Relaxed structures from a DFT study of N on O's site in amorphous In-Ga-Zn oxide (In:Ga:Zn = 2:2:1)

They can include metastable forms and reference structures, such as a clean host or a free molecule. Learned potentials proposed many of the starting structures, and made any amorphous part.

A periodic cell (Ga28In28NO97Zn14, charge -1), relaxed in HSE06:
168
Lattice="13.0333 0 0 0 13.0333 0 0 0 13.0333" pbc="T T T"
O 0.6 0.32 0.15
Zn 0.743 2.315 0.171
O 11.162 2.539 0.167
In 7.171 2.669 0.281
O 1.873 6.388 0.299
O 8.136 11.302 0.267
Ga 4.562 0.102 0.394
O 10.489 5.559 0.412
O 2.505 3.322 0.505
O 5.467 9.673 0.495
In 11.773 12.313 0.476
O 6.442 0.841 0.764
Zn 3.625 10.443 0.979
Zn 12.912 9.329 1.148
In 8.61 5.774 1.37
Ga 6.783 10.757 1.391
O 3.399 1.081 1.564
O 11.935 7.676 1.626
In 5.835 7.889 1.609
Ga 3.139 6.342 1.658
O 5.368 11.906 1.744
O 4.224 4.865 1.827
O 12.914 11.099 1.82
O 7.597 3.904 1.871
O 10.683 0.346 1.981
Ga 11.379 2.108 1.96
Ga 3.523 2.986 2.003
In 1.555 0.183 2.084
O 3.879 7.908 2.121
O 0.198 2.092 2.163
O 7.364 9.194 2.281
O 6.741 6.257 2.41
O 2.711 11.335 2.518
O 5.326 2.643 2.709
Ga 5.872 4.607 2.684
In 6.275 0.499 2.838
O 12.682 5.062 2.806
O 1.116 8.822 2.791
O 10.336 3.272 2.907
Ga 0.252 6.915 2.929
O 9.7 6.262 3.035
O 1.996 6.238 3.106
O 8.009 11.621 3.104
Ga 10.966 4.958 3.347
Zn 10.687 7.9 3.325
Ga 1.075 10.696 3.29
Ga 9.39 12.863 3.252
O 8.158 1.187 3.353
Zn 8.482 3.03 3.447
O 2.712 3.228 3.709
Zn 0.539 3.473 3.82
Zn 2.879 8.487 3.768
Ga 8.205 9.891 3.782
O 10.007 9.583 3.861
O 0.754 12.53 3.89
O 4.63 9.567 4.086
O 5.095 0.069 4.431
O 12.277 7.427 4.422
Zn 4.477 2.574 4.532
O 5.216 4.662 4.477
In 3.855 11.408 4.57
In 2.941 5.213 4.682
O 10.466 12.557 4.745
Zn 12.382 0.331 4.834
O 12.459 2.259 4.918
O 2.015 10.303 4.923
O 7.985 3.958 5.082
O 10.896 4.961 5.211
Zn 10.907 10.592 5.208
O 3.454 7.215 5.278
In 5.568 8.216 5.252
O 7.358 9.438 5.335
O 0.833 4.871 5.439
Ga 6.518 4.861 5.788
O 6.653 6.67 6.028
Ga 9.489 4.26 6.081
In 12.359 6.243 6.075
O 5.171 2.2 6.216
O 12.486 10.155 6.326
In 5.797 0.246 6.488
O 3.132 4.483 6.618
Ga 1.27 10.464 6.606
O 7.817 0.696 6.737
Ga 11.989 2.408 6.666
N 4.206 11.911 6.772
In 9.767 12.98 6.847
O 11.793 0.537 6.935
O 9.742 10.886 6.909
O 10.258 2.929 7.153
O 10.002 8.268 7.236
In 8.194 9.387 7.231
Ga 1.384 4.588 7.253
In 2.921 7.553 7.286
O 5.047 8.451 7.261
O 1.31 12.108 7.427
O 8.819 5.206 7.477
O 5.972 4.623 7.572
O 1.054 6.497 7.592
In 4.121 3.086 7.72
O 2.407 9.485 7.68
O 0.109 3.273 7.774
Ga 2.93 12.836 7.892
O 2.678 1.612 8.018
O 11.478 6.032 7.969
In 11.278 9.755 7.978
In 4.598 10.287 8.067
Ga 9.629 6.727 8.173
In 6.068 6.774 8.151
O 6.816 10.495 8.334
Zn 12.789 12.69 8.442
Ga 7.743 1.186 8.579
O 5.988 0.695 8.746
O 7.89 7.685 8.677
O 4.032 6.592 8.794
O 9.357 0.427 8.913
In 9.74 3.936 9.009
O 2.036 4.316 9.062
O 7.888 2.936 9.207
Ga 6.456 4.042 9.285
O 11.696 11.309 9.315
In 1.22 2.412 9.407
In 12.798 6.719 9.476
O 12.154 8.649 9.475
O 4.869 3.237 9.626
O 3.511 12.386 9.666
O 0.257 0.717 9.932
Ga 2.925 5.686 9.878
O 9.655 5.902 9.892
O 4.59 9.811 10.076
Ga 7.237 10.462 10.11
Zn 10.165 12.217 10.123
O 6.476 5.675 10.187
Ga 5.166 13.011 10.236
O 9.074 10.608 10.336
O 1.674 6.948 10.45
O 10.657 3.101 10.635
In 8.35 7.112 10.912
In 12.521 10.058 10.929
O 1.23 11.052 10.917
Zn 3.064 10.59 10.97
O 6.521 11.955 10.952
O 2.274 1.931 11.172
O 7.175 8.893 11.207
In 1.699 12.991 11.346
O 12.125 6.239 11.417
In 4.044 2.873 11.517
O 3.391 4.915 11.461
In 5.104 8.708 11.705
O 10.706 0.005 11.808
O 4.925 1.001 11.758
Ga 10.212 1.73 11.812
O 0.415 3.822 12
Ga 5.998 5.525 12.029
O 8.398 1.629 12.066
In 11.464 4.384 12.077
Ga 1.723 7.806 12.092
O 9.801 8.018 12.28
O 3.042 9.038 12.342
In 9.312 9.982 12.296
Zn 7.554 12.9 12.345
O 5.738 3.772 12.412
O 0.081 8.556 12.395
Ga 1.882 4.736 12.527
O 7.729 5.934 12.549
O 11.3 10.511 12.591
O 3.37 11.925 12.621
O 5.13 6.935 12.745
Ga 11.374 7.171 12.878
